Relaxed point defects in Sn4B2O11 (P2)

Each is one defect in a periodic cell, named by the atoms that it adds and removes. Nearby atoms may have rearranged, and its site needn't be the most stable one. Unless it was free, the lattice is the bulk crystal's, which may come from another functional.

Sn in place of one B atom (B11O66Sn25, charge +1), loosely relaxed in r2SCAN:
102
Lattice="-6.2616 0 -9.0972 7.1319 0 -8.9488 6.6967 -9.6648 0.0742" pbc="T T T"
O 3.842 -4.779 -16.39
Sn 5.876 -7.981 -16.35
Sn 2.54 -3.166 -16.265
O 1.246 -1.498 -16.237
O 5.783 -9.602 -15.042
O 5.812 -6.352 -15.041
O 2.658 -6.523 -14.282
O 2.702 -3.285 -14.268
O 9.779 -9.355 -14.112
B 6.224 -9.474 -13.718
B 6.162 -6.173 -13.686
O 7.502 -8.946 -13.618
O 7.377 -5.548 -13.475
O 0.64 -2.33 -13.505
B 1.826 -6.194 -13.316
B 1.864 -2.952 -13.302
B 8.74 -9.339 -13.208
O 5.336 -6.619 -12.759
O -1.315 -0.133 -12.835
O 5.302 -3.391 -12.727
O 2.173 -6.372 -11.96
O 8.945 -9.607 -11.862
O 8.907 -6.397 -11.889
O 2.209 -3.157 -11.942
Sn 5.454 -9.648 -10.803
Sn 5.443 -6.398 -10.793
Sn -1.257 -3.198 -10.828
O -2.557 -1.583 -10.753
O 0.084 -1.599 -10.755
O 6.777 -8.016 -10.676
O 0.055 -4.835 -10.749
O 6.775 -4.797 -10.67
Sn 5.439 -3.196 -10.734
Sn 2.098 -8.009 -10.614
O 4.15 -8.028 -10.627
O 10.839 -8.03 -10.577
Sn 2.108 -4.791 -10.587
O 4.141 -4.808 -10.602
Sn 8.8 -8 -10.466
Sn 8.804 -4.774 -10.52
Sn 2.107 -1.589 -10.536
O 6.775 -1.617 -10.517
Sn 5.441 -0.03 -10.54
O 4.118 -1.657 -10.353
O 2.093 -9.62 -9.342
O 2.057 -6.409 -9.345
O 8.797 -6.378 -9.256
O 2.016 -3.217 -9.308
O 8.808 -3.168 -9.252
O 8.778 -9.623 -9.241
O -1.199 -0.018 -8.853
O -1.237 -6.4 -8.684
O 5.499 -6.342 -8.721
O -1.25 -3.187 -8.747
O 5.535 -3.174 -8.62
O 12.187 -9.608 -8.474
Sn 5.494 -8.016 -7.657
Sn -1.26 -4.761 -7.452
Sn -1.251 -1.565 -7.505
O 3.444 -7.958 -7.442
O 7.494 -7.984 -7.359
O 3.42 -4.789 -7.383
Sn 5.449 -4.774 -7.407
O 0.775 -1.574 -7.378
O -3.293 -1.548 -7.42
Sn 2.157 -9.577 -7.277
O 0.802 -8.005 -7.3
O 10.104 -8.017 -7.278
Sn 2.107 -6.378 -7.263
O 0.776 -4.789 -7.324
O 3.4 -1.565 -7.325
Sn 5.443 -1.579 -7.348
Sn 8.816 -6.39 -7.171
O 7.481 -4.783 -7.237
Sn 2.101 -3.177 -7.23
Sn 8.781 -9.617 -7.143
O 5.315 -9.509 -6.273
O 5.4 -6.429 -6.071
O -1.341 -3.129 -6.1
O 5.383 -3.174 -6.008
O 2.308 -6.541 -5.255
O 2.243 -3.355 -5.248
O 2.003 -0.092 -5.246
B 5.752 -6.215 -4.746
B -1.009 -2.95 -4.723
Sn 4.779 -8.726 -4.557
B 5.705 -2.99 -4.643
O 0.199 -2.326 -4.5
O 6.835 -8.398 -4.371
O 6.86 -5.516 -4.406
B 1.461 -6.171 -4.3
B 1.409 -2.957 -4.301
B 7.89 -9.256 -4.236
O 4.874 -6.775 -3.812
O 4.872 -3.421 -3.712
O -1.981 -0.524 -3.462
O 8.278 -9.575 -2.871
O 1.751 -3.163 -2.936
O 6.297 -8.026 -1.564
Sn 5.007 -6.431 -1.641
O 3.717 -4.837 -1.624
Sn 1.672 -1.555 -1.599

Sn in place of one B atom (B11O66Sn25, charge -1), loosely relaxed in r2SCAN:
102
Lattice="-6.2616 0 -9.0972 7.1319 0 -8.9488 6.6967 -9.6648 0.0742" pbc="T T T"
O 3.853 -4.768 -16.463
Sn 5.852 -7.994 -16.378
O 1.187 -1.582 -16.376
Sn 2.542 -3.18 -16.298
O 5.75 -9.617 -15.037
O 5.814 -6.361 -15.029
O 2.864 -6.385 -14.297
O 2.717 -3.278 -14.311
O 2.562 -0.198 -14.31
B 6.041 -9.432 -13.68
B 6.125 -6.168 -13.666
O 0.651 -2.328 -13.544
O 7.259 -8.819 -13.417
B 1.826 -6.559 -13.381
O 7.322 -5.501 -13.43
B 1.877 -2.963 -13.347
B 8.445 -9.473 -13.235
O -1.5 -0.146 -12.815
O 5.325 -6.62 -12.72
O 5.299 -3.357 -12.714
O 2.221 -3.149 -11.985
O 8.9 -9.619 -11.912
O 2.287 -6.399 -11.937
O 8.899 -6.376 -11.896
Sn 5.455 -9.637 -10.762
Sn -1.237 -3.186 -10.795
O 0.094 -1.574 -10.777
O 6.794 -8.015 -10.672
Sn 5.447 -6.407 -10.737
O 0.091 -4.787 -10.703
Sn 2.139 -4.806 -10.668
Sn 5.46 -3.195 -10.724
O -2.545 -1.584 -10.702
Sn 2.117 -7.984 -10.628
O 4.167 -8.033 -10.589
O 10.861 -8.028 -10.581
O 4.172 -4.801 -10.587
O 6.791 -4.81 -10.633
Sn 2.123 -1.594 -10.568
Sn 5.525 -0.006 -10.616
Sn 8.828 -8.008 -10.495
Sn 8.829 -4.788 -10.497
O 6.805 -1.655 -10.47
O 4.146 -1.607 -10.51
O 2.082 -9.621 -9.38
O 2.077 -3.226 -9.353
O 8.781 -9.633 -9.267
O 2.079 -6.391 -9.337
O 8.804 -6.406 -9.253
O 8.827 -3.169 -9.278
O 5.51 -9.637 -8.731
O -1.235 -6.39 -8.682
O 5.468 -6.408 -8.654
O -1.22 -3.148 -8.716
O 5.438 -3.21 -8.625
O 12.172 -9.622 -8.512
Sn 5.465 -8.034 -7.458
Sn -1.265 -4.749 -7.451
O -3.311 -1.552 -7.47
O 3.379 -8.034 -7.38
O 3.4 -4.817 -7.372
Sn 5.438 -4.801 -7.377
O 0.793 -1.604 -7.412
O 3.392 -1.572 -7.365
Sn 5.417 -1.597 -7.384
Sn -1.254 -1.523 -7.447
Sn 2.054 -9.641 -7.335
O 0.754 -8.025 -7.312
O 7.502 -7.983 -7.321
O 10.096 -8.048 -7.315
Sn 2.087 -6.405 -7.284
O 0.767 -4.792 -7.323
O 7.479 -4.78 -7.3
Sn 2.107 -3.197 -7.264
Sn 8.757 -9.634 -7.169
Sn 8.83 -6.383 -7.138
O 5.396 -9.564 -6.142
O -1.36 -3.138 -6.086
O 5.367 -6.365 -6.003
O 5.357 -3.171 -6.002
O 2.18 -6.571 -5.278
O 2.283 -3.374 -5.274
O 2.01 -0.182 -5.27
B 5.784 -6.128 -4.656
B -1 -2.956 -4.718
Sn 4.16 -8.688 -4.571
B 5.707 -2.981 -4.644
O 6.993 -5.56 -4.46
O 0.232 -2.395 -4.516
O 7.496 -7.929 -4.321
B 1.395 -6.156 -4.294
B 1.445 -2.993 -4.32
B 8.16 -9.119 -4.221
O 4.938 -6.514 -3.674
O 4.887 -3.379 -3.689
O -1.498 -0.301 -3.564
O 1.795 -3.187 -2.954
O 8.35 -9.582 -2.875
Sn 5.043 -6.4 -1.656
O 3.732 -4.807 -1.568
Sn 1.687 -1.568 -1.628
O 6.338 -7.99 -1.499
